Relaxed point defects in BiInS3 (P21/m)

Each is one defect in a periodic cell, named by the atoms that it adds and removes. Nearby atoms may have rearranged, and its site needn't be the most stable one. Unless it was free, the lattice is the bulk crystal's, which may come from another functional.

Ru in place of one Bi atom (Bi9In10RuS30, charge -2, atomic moments summing to 0.9 μB), relaxed in HSE06:
50
Lattice="-6.5329 7.7746 0.0755 6.8868 0 -9.8574 -6.1791 -3.8873 -9.7064" pbc="T T T"
S -3.087 0.909 -18.057
Bi -5.106 0.985 -16.112
Ru -5.666 4.472 -15.809
S -1.3 -2.681 -15.037
S -4.035 2.942 -14.873
S -1.103 1.025 -14.807
S 1.839 -1.501 -14.699
S -4.344 -0.966 -14.456
Bi -6.429 3.189 -13.606
Bi -0.37 -1.011 -13.284
Bi -0.169 2.923 -13.169
S 4.2 -0.979 -11.178
S 0.89 0.987 -11.225
S -5.648 -2.922 -11.113
S -2.416 -0.922 -11.142
S -5.639 1 -11.15
S -2.369 2.969 -11.13
S -5.692 4.908 -11.061
S 0.865 4.905 -11.108
S -8.916 2.894 -11.041
In -7.813 0.97 -9.763
In -1.324 0.995 -9.803
In 5.231 0.967 -9.825
In 2.008 2.888 -9.751
In 1.988 -0.983 -9.735
In -4.533 2.939 -9.655
In -7.929 4.852 -9.699
In -1.313 4.887 -9.683
In -4.499 -0.948 -9.619
In -10.983 2.979 -9.472
S 3.037 0.953 -8.357
S -0.191 -0.94 -8.276
S -3.466 1.01 -8.257
S -0.195 2.877 -8.314
S -6.691 -0.935 -8.246
S -6.694 2.901 -8.192
S -9.978 4.92 -8.159
S -3.472 4.872 -8.239
S -0.147 6.988 -8.14
Bi -5.63 0.702 -6.291
Bi 0.895 0.939 -6.346
Bi -5.64 4.769 -6.26
S -1.354 4.93 -5.005
S -1.438 0.995 -4.934
S -7.964 4.877 -4.874
S -4.736 2.861 -4.675
S -4.723 6.788 -4.674
Bi -0.499 3.04 -3.386
Bi -7.035 6.851 -3.274
S -2.707 2.884 -1.373

V in place of one Bi atom (Bi9In10S30V, charge +2), relaxed in r2SCAN+rVV10:
50
Lattice="-6.5329 7.7746 0.0755 6.8868 0 -9.8574 -6.1791 -3.8873 -9.7064" pbc="T T T"
S -3.032 1.003 -17.973
S -6.254 3.274 -17.703
Bi -5.367 0.985 -16.133
V 0.737 -2.916 -16.035
S -1.12 -2.906 -14.935
S 1.947 -1.358 -14.94
S -4.622 3.284 -14.827
S -1.112 1.038 -14.747
S -4.378 -0.912 -14.501
Bi -0.208 -0.893 -13.153
Bi -0.101 2.954 -13.213
Bi -6.778 2.86 -13.056
S -2.343 -0.949 -11.302
S 0.923 0.879 -11.308
S -2.379 2.829 -11.312
S 4.238 -0.963 -11.235
S -5.704 0.999 -11.18
S -8.898 2.948 -11.22
S -5.637 4.834 -11.158
S -5.616 -2.883 -11.073
S 0.921 4.945 -11.061
In -1.297 0.935 -9.871
In -1.393 4.733 -9.949
In 5.219 0.989 -9.844
In -7.9 1.073 -9.783
In -7.86 4.891 -9.804
In 2.06 -0.987 -9.746
In -4.479 2.892 -9.703
In 2.075 2.981 -9.66
In -4.431 -1.092 -9.568
In -11.003 2.976 -9.441
S -0.15 -0.947 -8.353
S 3.056 0.982 -8.351
S -0.196 2.94 -8.355
S -3.456 0.929 -8.335
S -3.397 4.838 -8.314
S -6.663 2.843 -8.245
S -9.813 4.828 -8.183
S -6.552 -1.228 -7.995
Bi -5.642 0.969 -6.392
Bi 0.896 0.958 -6.384
Bi -5.574 4.846 -6.299
S -1.501 0.926 -4.994
S -1.515 4.844 -4.994
S -7.958 4.878 -4.924
S -4.631 2.889 -4.746
S -4.647 6.818 -4.732
Bi -0.554 2.891 -3.425
Bi -7.027 6.821 -3.334
S -2.696 2.941 -1.328

V in place of one Bi atom (Bi9In10S30V, atomic moments summing to 1.8 μB), loosely relaxed in r2SCAN+rVV10:
50
Lattice="-6.5329 7.7746 0.0755 6.8868 0 -9.8574 -6.1791 -3.8873 -9.7064" pbc="T T T"
S -3.091 0.971 -17.99
S -6.281 3.237 -17.826
V 0.959 -2.91 -16.186
Bi -5.337 1.037 -16.122
S -1.059 -2.89 -14.942
S 2.104 -1.261 -14.853
S -1.089 0.975 -14.783
S -4.538 3.137 -14.698
S -4.387 -0.895 -14.492
Bi -0.127 -0.981 -13.265
Bi -0.14 2.902 -13.216
Bi -6.748 2.97 -13.186
S 0.932 0.931 -11.28
S -2.403 2.83 -11.293
S -5.638 -2.908 -11.154
S -2.346 -0.997 -11.231
S 4.187 -0.965 -11.25
S -5.68 0.951 -11.128
S -8.916 2.913 -11.054
S -5.641 4.837 -11.141
S 0.895 4.907 -11.13
In -1.381 4.746 -9.957
In -1.289 0.924 -9.87
In 5.227 0.985 -9.867
In 2.021 -0.99 -9.743
In -7.856 0.983 -9.686
In -4.521 2.897 -9.687
In 2.022 2.929 -9.701
In -7.877 4.868 -9.692
In -4.496 -0.995 -9.647
In -11.012 2.967 -9.485
S 3.054 0.965 -8.35
S -0.227 2.9 -8.377
S -0.165 -0.97 -8.305
S -3.43 0.974 -8.31
S -3.381 4.845 -8.332
S -6.695 2.923 -8.208
S -6.651 -1.056 -8.127
S -10 4.902 -8.142
Bi -5.567 0.899 -6.355
Bi 0.913 0.983 -6.377
Bi -5.549 4.827 -6.266
S -1.49 0.962 -4.993
S -7.936 4.845 -4.963
S -1.527 4.874 -5.009
S -4.638 2.875 -4.688
S -4.662 6.848 -4.681
Bi -0.573 2.947 -3.403
Bi -7.049 6.833 -3.33
S -2.734 2.928 -1.348

V in place of one Bi atom (Bi9In10S30V, charge -2, atomic moments summing to 1.9 μB), relaxed in r2SCAN+rVV10:
50
Lattice="-6.5329 7.7746 0.0755 6.8868 0 -9.8574 -6.1791 -3.8873 -9.7064" pbc="T T T"
S -3.095 0.95 -18.008
V 1.146 -2.902 -16.347
Bi -5.268 1.049 -16.114
S -1.004 -2.906 -14.969
S 2.127 -1.177 -14.789
S -1.145 0.956 -14.765
S -4.438 3.126 -14.707
S -4.342 -0.902 -14.5
Bi -0.119 -1.031 -13.318
Bi -6.662 3.001 -13.252
Bi -0.191 2.88 -13.199
S 4.155 -0.967 -11.278
S -5.643 -2.924 -11.217
S -2.364 -0.999 -11.171
S 0.912 0.964 -11.225
S -2.381 2.916 -11.22
S 0.899 4.881 -11.194
S -5.647 0.959 -11.123
S -8.921 2.945 -11.086
S -5.647 4.868 -11.117
In 5.221 0.978 -9.908
In -1.316 0.965 -9.834
In -1.32 4.868 -9.821
In 2.004 -0.981 -9.727
In -7.86 0.994 -9.734
In -4.51 2.927 -9.656
In 2.013 2.906 -9.717
In -7.895 4.859 -9.663
In -4.495 -0.993 -9.645
In -11.03 2.94 -9.543
S -0.203 -0.982 -8.278
S 3.066 0.959 -8.328
S -0.214 2.919 -8.323
S -3.424 4.87 -8.261
S -0.153 6.956 -8.252
S -6.652 -1.131 -8.177
S -3.451 0.984 -8.244
S -6.729 2.938 -8.216
S -10.102 4.861 -8.091
Bi -5.587 0.872 -6.331
Bi 0.918 0.994 -6.347
Bi -5.578 4.816 -6.261
S -1.5 0.984 -4.982
S -1.508 4.889 -5.001
S -7.987 4.809 -4.945
S -4.657 2.836 -4.721
S -4.676 6.842 -4.667
Bi -0.561 2.971 -3.398
Bi -7.076 6.826 -3.332
S -2.737 2.934 -1.409

V in place of one Bi atom (Bi9In10S30V, charge -4, atomic moments summing to 1.9 μB), loosely relaxed in r2SCAN+rVV10:
50
Lattice="-6.5329 7.7746 0.0755 6.8868 0 -9.8574 -6.1791 -3.8873 -9.7064" pbc="T T T"
S -3.103 0.969 -17.962
V 1.172 -2.92 -16.348
Bi -5.308 1.09 -16.173
S -0.965 -2.928 -14.971
S 2.143 -1.188 -14.795
S -1.122 0.922 -14.766
S -4.414 3.084 -14.714
S -4.381 -0.882 -14.537
Bi -0.124 -1.06 -13.305
Bi -0.188 2.885 -13.195
Bi -6.637 2.972 -13.203
S -5.625 -2.924 -11.253
S 4.129 -0.974 -11.29
S -2.359 -0.998 -11.205
S -5.607 0.98 -11.173
S 0.926 0.965 -11.227
S -2.404 2.917 -11.219
S 0.901 4.884 -11.214
S -8.922 3.004 -11.124
S -5.613 4.873 -11.105
In 5.213 1.005 -9.94
In -7.864 1.003 -9.76
In -1.306 0.965 -9.849
In -1.322 4.874 -9.831
In -4.512 -1.014 -9.651
In 2.01 -0.977 -9.699
In 2.019 2.915 -9.705
In -7.873 4.869 -9.676
In -11.027 2.942 -9.55
In -4.509 2.918 -9.632
S -0.218 -0.993 -8.27
S -3.44 0.938 -8.252
S 3.076 0.956 -8.293
S -0.223 2.921 -8.325
S -6.723 2.951 -8.197
S -3.418 4.855 -8.227
S -0.155 6.968 -8.241
S -6.638 -1.175 -8.115
S -10.077 4.849 -8.088
Bi -5.58 0.839 -6.36
Bi 0.922 1.024 -6.382
Bi -5.584 4.814 -6.265
S -1.514 0.978 -4.943
S -7.998 4.778 -4.943
S -1.565 4.91 -4.892
S -4.68 2.846 -4.705
S -4.702 6.902 -4.679
Bi -0.566 2.978 -3.376
Bi -7.092 6.829 -3.321
S -2.784 2.952 -1.462

V in place of one Bi atom (Bi9In10S30V, charge -1, atomic moments summing to 2.6 μB), loosely relaxed in r2SCAN+rVV10:
50
Lattice="-6.5329 7.7746 0.0755 6.8868 0 -9.8574 -6.1791 -3.8873 -9.7064" pbc="T T T"
S -3.08 0.935 -18.035
V 1.151 -2.91 -16.345
Bi -5.254 1.05 -16.101
S -1.012 -2.902 -14.979
S 2.129 -1.184 -14.771
S -1.111 0.952 -14.814
S -4.445 3.116 -14.683
S -4.358 -0.918 -14.471
Bi -0.12 -1.04 -13.335
Bi -6.681 3.013 -13.261
Bi -0.201 2.879 -13.207
S 4.154 -0.963 -11.261
S -5.642 -2.914 -11.213
S 0.914 0.971 -11.236
S -2.381 2.911 -11.202
S 0.891 4.872 -11.194
S -2.383 -0.988 -11.149
S -5.665 0.96 -11.119
S -8.932 2.939 -11.056
S -5.649 4.858 -11.116
In 5.235 0.979 -9.894
In -1.305 0.964 -9.837
In -1.317 4.863 -9.826
In 1.998 -0.978 -9.736
In -7.857 0.993 -9.726
In -4.527 2.92 -9.667
In 2.003 2.897 -9.72
In -7.896 4.863 -9.661
In -4.504 -0.982 -9.641
In -11.041 2.933 -9.535
S -0.198 -0.971 -8.28
S -3.437 1 -8.272
S 3.069 0.956 -8.342
S -0.216 2.91 -8.319
S -3.42 4.863 -8.297
S -0.156 6.951 -8.253
S -6.655 -1.095 -8.174
S -6.732 2.937 -8.213
S -10.108 4.864 -8.104
Bi 0.929 0.982 -6.359
Bi -5.564 0.869 -6.328
Bi -5.582 4.82 -6.253
S -1.483 0.986 -4.998
S -7.974 4.833 -4.955
S -1.48 4.888 -5.044
S -4.677 2.864 -4.674
S -4.683 6.82 -4.657
Bi -0.56 2.962 -3.401
Bi -7.081 6.835 -3.319
S -2.737 2.931 -1.378

V in place of one Bi atom (Bi9In10S30V, charge +1, atomic moments summing to 1 μB), loosely relaxed in r2SCAN+rVV10:
50
Lattice="-6.5329 7.7746 0.0755 6.8868 0 -9.8574 -6.1791 -3.8873 -9.7064" pbc="T T T"
S -3.044 0.998 -17.984
S -6.265 3.257 -17.77
V 0.695 -2.894 -16.076
Bi -5.354 1.034 -16.121
S -1.158 -2.899 -14.893
S 1.976 -1.338 -14.883
S -1.106 1.013 -14.753
S -4.608 3.268 -14.814
S -4.374 -0.899 -14.492
Bi -0.168 -0.917 -13.168
Bi -0.114 2.936 -13.219
Bi -6.739 2.895 -13.089
S -2.337 -0.955 -11.273
S 0.933 0.904 -11.295
S -2.396 2.832 -11.313
S 4.233 -0.964 -11.24
S -8.909 2.95 -11.214
S -5.636 4.844 -11.155
S -5.608 -2.892 -11.115
S -5.7 0.974 -11.147
S 0.912 4.94 -11.081
In -1.296 0.942 -9.866
In -1.392 4.731 -9.95
In 5.235 0.98 -9.848
In -7.906 1.084 -9.781
In -7.861 4.872 -9.773
In 2.058 -0.984 -9.742
In -4.487 2.888 -9.686
In 2.063 2.966 -9.67
In -4.427 -1.071 -9.594
In -10.998 2.983 -9.458
S -0.206 2.907 -8.38
S -0.145 -0.957 -8.344
S -3.45 0.938 -8.314
S 3.049 0.979 -8.344
S -6.677 2.882 -8.262
S -3.392 4.84 -8.31
S -9.845 4.844 -8.176
S -6.563 -1.218 -8.035
Bi -5.615 0.902 -6.354
Bi 0.904 0.975 -6.386
Bi -5.576 4.823 -6.293
S -1.501 0.939 -4.991
S -1.51 4.863 -4.989
S -7.958 4.866 -4.94
S -4.633 2.873 -4.72
S -4.651 6.817 -4.73
Bi -0.546 2.905 -3.421
Bi -7.024 6.821 -3.346
S -2.694 2.935 -1.322

V in place of one Bi atom (Bi9In10S30V, charge +2), loosely relaxed in HSE06:
50
Lattice="-6.5329 7.7746 0.0755 6.8868 0 -9.8574 -6.1791 -3.8873 -9.7064" pbc="T T T"
S -3.036 1.035 -17.981
S -6.24 3.307 -17.686
Bi -5.411 1.009 -16.136
V 0.719 -2.912 -16.013
S -1.097 -2.913 -14.945
S 1.923 -1.379 -14.933
S -4.642 3.275 -14.849
S -1.078 1.038 -14.72
S -4.417 -0.913 -14.542
Bi -0.065 2.944 -13.219
Bi -0.189 -0.883 -13.129
Bi -6.745 2.848 -13.033
S -2.34 -0.937 -11.304
S 0.92 0.846 -11.337
S -2.376 2.813 -11.299
S 4.254 -0.957 -11.198
S -5.727 1.03 -11.203
S -8.9 2.971 -11.248
S -5.639 4.825 -11.14
S -5.619 -2.865 -11.037
S 0.916 4.954 -11.038
In -1.406 4.713 -9.972
In -1.288 0.929 -9.883
In 5.218 0.996 -9.814
In -7.932 1.119 -9.825
In -7.852 4.907 -9.842
In 2.061 -0.989 -9.738
In -4.484 2.885 -9.703
In 2.09 3.021 -9.632
In -4.412 -1.136 -9.528
In -11.019 2.987 -9.427
S -0.151 -0.938 -8.371
S -3.474 0.909 -8.368
S 3.027 0.991 -8.37
S -0.19 2.934 -8.379
S -3.408 4.828 -8.333
S -6.656 2.795 -8.249
S -9.757 4.801 -8.206
S -6.518 -1.266 -7.948
Bi -5.665 0.942 -6.405
Bi 0.86 0.958 -6.406
Bi -5.608 4.847 -6.31
S -1.475 0.924 -4.96
S -1.498 4.84 -4.964
S -7.932 4.881 -4.884
S -4.662 2.912 -4.783
S -4.682 6.815 -4.777
Bi -0.522 2.898 -3.433
Bi -7 6.822 -3.331
S -2.686 2.945 -1.287

V in place of one Bi atom (Bi9In10S30V, charge +1, atomic moments summing to 1 μB), loosely relaxed in HSE06:
50
Lattice="-6.5329 7.7746 0.0755 6.8868 0 -9.8574 -6.1791 -3.8873 -9.7064" pbc="T T T"
S -3.058 1.012 -18.003
S -6.269 3.282 -17.757
V 0.683 -2.893 -16.06
Bi -5.379 1.05 -16.118
S -1.147 -2.908 -14.885
S 1.964 -1.331 -14.877
S -4.619 3.262 -14.814
S -1.073 1.005 -14.729
S -4.406 -0.898 -14.527
Bi -0.137 -0.916 -13.161
Bi -0.092 2.926 -13.22
Bi -6.705 2.896 -13.091
S -2.323 -0.954 -11.253
S 0.926 0.886 -11.296
S -2.39 2.825 -11.289
S 4.232 -0.968 -11.222
S -8.899 2.955 -11.208
S -5.627 4.842 -11.152
S -5.62 -2.888 -11.103
S -5.712 0.989 -11.146
S 0.908 4.937 -11.075
In -1.393 4.728 -9.958
In -1.294 0.94 -9.862
In 5.227 0.979 -9.848
In -7.916 1.092 -9.791
In -7.847 4.87 -9.785
In 2.058 -0.987 -9.735
In -4.493 2.888 -9.685
In 2.063 2.976 -9.668
In -4.429 -1.077 -9.599
In -11.007 2.987 -9.463
S 3.036 0.984 -8.363
S -0.202 2.907 -8.392
S -0.146 -0.957 -8.35
S -3.469 0.93 -8.338
S -6.679 2.874 -8.269
S -3.398 4.834 -8.333
S -9.834 4.843 -8.209
S -6.559 -1.238 -8.023
Bi -5.636 0.879 -6.36
Bi 0.882 0.97 -6.398
Bi -5.6 4.821 -6.299
S -1.46 0.943 -4.961
S -1.487 4.868 -4.963
S -7.923 4.868 -4.909
S -4.668 2.876 -4.753
S -4.686 6.817 -4.758
Bi -0.517 2.916 -3.421
Bi -7.002 6.827 -3.336
S -2.693 2.938 -1.304

V in place of one Bi atom (Bi9In10S30V, atomic moments summing to 1.8 μB), loosely relaxed in HSE06:
50
Lattice="-6.5329 7.7746 0.0755 6.8868 0 -9.8574 -6.1791 -3.8873 -9.7064" pbc="T T T"
S -3.107 0.956 -18.004
S -6.276 3.223 -17.802
V 1.133 -2.892 -16.288
Bi -5.355 1.023 -16.142
S -0.954 -2.882 -15.009
S 2.126 -1.207 -14.84
S -1.044 0.977 -14.785
S -4.501 3.135 -14.744
S -4.417 -0.911 -14.519
Bi -0.075 -1.007 -13.339
Bi -6.683 3.017 -13.272
Bi -0.109 2.886 -13.211
S 0.909 0.939 -11.252
S -2.415 2.808 -11.295
S -2.375 -1.015 -11.167
S 4.201 -0.974 -11.233
S -5.672 -2.909 -11.107
S -5.709 0.95 -11.091
S -5.664 4.837 -11.137
S 0.867 4.9 -11.108
S -8.954 2.958 -11.039
In -1.417 4.715 -9.975
In -1.308 0.928 -9.873
In 2.02 -1 -9.755
In 5.204 0.964 -9.836
In -7.902 1.032 -9.729
In -4.53 2.905 -9.696
In 2.017 2.912 -9.701
In -7.892 4.865 -9.683
In -4.489 -0.994 -9.625
In -11.036 2.96 -9.464
S 3.035 0.949 -8.358
S -0.223 2.908 -8.371
S -3.406 4.839 -8.352
S -0.177 -0.973 -8.328
S -3.452 0.993 -8.309
S -6.703 2.921 -8.214
S -6.607 -1.084 -8.092
S -10.069 4.887 -8.068
Bi -5.578 0.902 -6.385
Bi 0.865 0.974 -6.372
Bi -5.588 4.831 -6.26
S -1.487 4.872 -5
S -1.462 0.962 -4.945
S -7.907 4.855 -4.919
S -4.669 2.898 -4.71
S -4.7 6.851 -4.706
Bi -0.538 2.964 -3.398
Bi -7.026 6.836 -3.301
S -2.714 2.924 -1.31

V in place of one Bi atom (Bi9In10S30V, charge -1, atomic moments summing to 2.6 μB), relaxed in HSE06:
50
Lattice="-6.5329 7.7746 0.0755 6.8868 0 -9.8574 -6.1791 -3.8873 -9.7064" pbc="T T T"
S -3.101 0.937 -18.048
V 1.153 -2.911 -16.355
Bi -5.279 1.048 -16.099
S -0.999 -2.9 -14.949
S 2.112 -1.159 -14.783
S -1.08 0.956 -14.787
S -4.458 3.097 -14.689
S -4.386 -0.919 -14.496
Bi -0.096 -1.044 -13.342
Bi -6.656 3.023 -13.267
Bi -0.175 2.883 -13.195
S -5.656 -2.918 -11.191
S 4.178 -0.968 -11.24
S 0.904 0.968 -11.219
S -2.373 2.904 -11.199
S 0.877 4.874 -11.172
S -2.372 -0.985 -11.132
S -5.674 0.952 -11.097
S -8.931 2.944 -11.051
S -5.658 4.857 -11.118
In 5.227 0.974 -9.884
In -1.315 0.97 -9.83
In -1.332 4.85 -9.821
In 2.007 -0.986 -9.744
In -7.871 1.003 -9.726
In -4.52 2.928 -9.676
In 2.008 2.894 -9.724
In -7.897 4.862 -9.672
In -4.492 -0.981 -9.637
In -11.031 2.936 -9.533
S 3.054 0.95 -8.363
S -0.187 -0.964 -8.3
S -3.465 1.005 -8.283
S -0.203 2.909 -8.329
S -3.438 4.863 -8.306
S -0.148 6.938 -8.27
S -6.649 -1.086 -8.191
S -6.719 2.945 -8.232
S -10.102 4.867 -8.123
Bi 0.904 0.983 -6.368
Bi -5.594 0.869 -6.336
Bi -5.617 4.818 -6.265
S -1.444 0.98 -4.97
S -1.451 4.887 -5.013
S -7.946 4.835 -4.925
S -4.712 2.866 -4.707
S -4.724 6.82 -4.69
Bi -0.534 2.964 -3.399
Bi -7.057 6.831 -3.307
S -2.714 2.928 -1.357

V in place of one Bi atom (Bi9In10S30V, charge -2, atomic moments summing to 2 μB), relaxed in HSE06:
50
Lattice="-6.5329 7.7746 0.0755 6.8868 0 -9.8574 -6.1791 -3.8873 -9.7064" pbc="T T T"
S -3.104 0.953 -18.027
V 1.144 -2.905 -16.353
Bi -5.293 1.045 -16.126
S -0.994 -2.905 -14.923
S 2.108 -1.144 -14.799
S -1.108 0.964 -14.733
S -4.448 3.097 -14.716
S -4.379 -0.904 -14.531
Bi -0.093 -1.027 -13.318
Bi -6.635 3.004 -13.26
Bi -0.162 2.879 -13.182
S 4.166 -0.964 -11.251
S -5.653 -2.925 -11.205
S 0.909 0.964 -11.211
S -2.377 2.903 -11.205
S 0.89 4.879 -11.182
S -2.366 -0.996 -11.146
S -5.658 0.951 -11.11
S -8.921 2.947 -11.068
S -5.648 4.871 -11.116
In 5.225 0.976 -9.895
In -1.312 0.963 -9.831
In -1.327 4.856 -9.831
In 2.004 -0.981 -9.728
In -7.865 1.004 -9.741
In -4.513 2.927 -9.662
In 2.006 2.905 -9.715
In -7.889 4.861 -9.673
In -4.498 -0.988 -9.641
In -11.035 2.938 -9.543
S -0.195 -0.983 -8.288
S -3.461 0.981 -8.26
S 3.055 0.962 -8.346
S -0.215 2.922 -8.331
S -3.433 4.868 -8.285
S -0.148 6.944 -8.259
S -6.652 -1.119 -8.188
S -6.726 2.942 -8.231
S -10.097 4.862 -8.124
Bi -5.606 0.877 -6.352
Bi 0.891 0.993 -6.359
Bi -5.605 4.814 -6.284
S -1.481 4.886 -4.973
S -1.463 0.979 -4.948
S -7.949 4.8 -4.909
S -4.687 2.839 -4.768
S -4.714 6.843 -4.702
Bi -0.541 2.978 -3.385
Bi -7.049 6.824 -3.319
S -2.729 2.933 -1.379

V in place of one Bi atom (Bi9In10S30V, charge -4, atomic moments summing to 1.9 μB), relaxed in HSE06:
50
Lattice="-6.5329 7.7746 0.0755 6.8868 0 -9.8574 -6.1791 -3.8873 -9.7064" pbc="T T T"
S -3.072 1.002 -17.994
V 1.152 -2.883 -16.37
Bi -5.311 1.029 -16.165
S -0.978 -2.897 -14.916
S 2.099 -1.126 -14.808
S -1.09 1.014 -14.666
S -4.453 3.106 -14.749
S -4.381 -0.937 -14.592
Bi -0.074 -1.01 -13.298
Bi -6.604 2.996 -13.274
Bi -0.143 2.912 -13.086
S 4.107 -0.917 -11.331
S -5.667 -2.906 -11.155
S -2.395 -1.028 -11.178
S 0.907 0.946 -11.193
S -2.442 2.827 -11.23
S 0.887 4.907 -11.151
S -5.679 0.927 -11.091
S -8.943 2.967 -11.081
S -5.62 4.853 -11.141
In -1.325 0.935 -9.852
In 5.189 0.992 -9.912
In -1.374 4.864 -9.884
In -7.886 1.009 -9.766
In 2.048 -0.99 -9.717
In 2.023 2.905 -9.664
In -7.863 4.86 -9.722
In -4.514 -0.999 -9.625
In -4.468 2.912 -9.619
In -11.051 2.96 -9.509
S -0.186 -1.01 -8.344
S 3.119 0.955 -8.324
S -6.711 2.928 -8.273
S -0.213 2.888 -8.333
S -6.662 -1.102 -8.186
S -3.43 0.917 -8.231
S -3.383 4.879 -8.239
S -0.134 6.995 -8.212
S -10.083 4.87 -8.097
Bi 0.909 1.008 -6.417
Bi -5.606 0.93 -6.343
Bi -5.601 4.833 -6.349
S -1.454 4.856 -4.958
S -1.481 0.96 -4.886
S -4.639 2.893 -4.874
S -7.999 4.78 -4.768
S -4.723 6.804 -4.792
Bi -0.559 2.914 -3.36
Bi -7.078 6.779 -3.3
S -2.798 2.986 -1.388
